Relaxed point defects in PtN2Ca2 (Immm)

Each is one defect in a periodic cell, named by the atoms that it adds and removes. Nearby atoms may have rearranged, and its site needn't be the most stable one. Unless it was free, the lattice is the bulk crystal's, which may come from another functional.

One Ca vacancy (Ca23N24Pt12), relaxed in r2SCAN:
59
Lattice="9.6889 0 0 0 9.9623 0 -4.8444 0 9.3117" pbc="T T T"
N 0 1.691 1.248
N 0 8.272 1.248
N 4.844 1.657 1.293
N 4.844 4.981 1.327
N 4.844 8.305 1.293
N 0 4.981 1.352
Ca 2.409 4.981 1.701
Ca 7.28 4.981 1.701
Ca 2.306 1.571 1.791
Ca 7.383 1.571 1.791
Ca 2.306 8.391 1.791
Ca 7.383 8.391 1.791
Ca 4.844 0 2.925
Ca 4.844 3.295 2.946
Ca 4.844 6.667 2.946
Ca 0 3.245 2.981
Ca 0 6.717 2.981
N 2.426 3.305 3.334
N 7.263 3.305 3.334
N 2.426 6.657 3.334
N 7.263 6.657 3.334
N 2.533 0 3.456
N 7.156 0 3.456
Pt 2.493 1.654 4.716
Pt 7.196 1.654 4.716
Pt -2.411 4.981 4.676
Pt 2.411 4.981 4.676
Pt 2.493 8.309 4.716
Pt 7.196 8.309 4.716
N -2.417 3.335 6.031
N 2.417 3.335 6.031
N -2.417 6.627 6.031
N 2.417 6.627 6.031
N -2.443 0 6.073
Ca 0 0 6.096
N 2.443 0 6.073
Ca 4.844 0 6.307
Ca 0 3.328 6.32
Ca 4.844 3.307 6.298
Ca 0 6.635 6.32
Ca 4.844 6.656 6.298
Ca -2.408 1.659 7.686
Ca 2.408 1.659 7.686
Ca -2.434 4.981 7.675
Ca 2.434 4.981 7.675
Ca -2.408 8.304 7.686
Ca 2.408 8.304 7.686
N 0 1.644 7.91
N 4.844 1.667 7.946
N 4.844 4.981 7.925
N 0 8.319 7.91
N 4.844 8.296 7.946
N 0 4.981 7.952
Pt 0 0 9.268
Pt 4.844 0 9.285
Pt 0 3.313 9.285
Pt 4.844 3.321 9.277
Pt 0 6.649 9.285
Pt 4.844 6.642 9.277
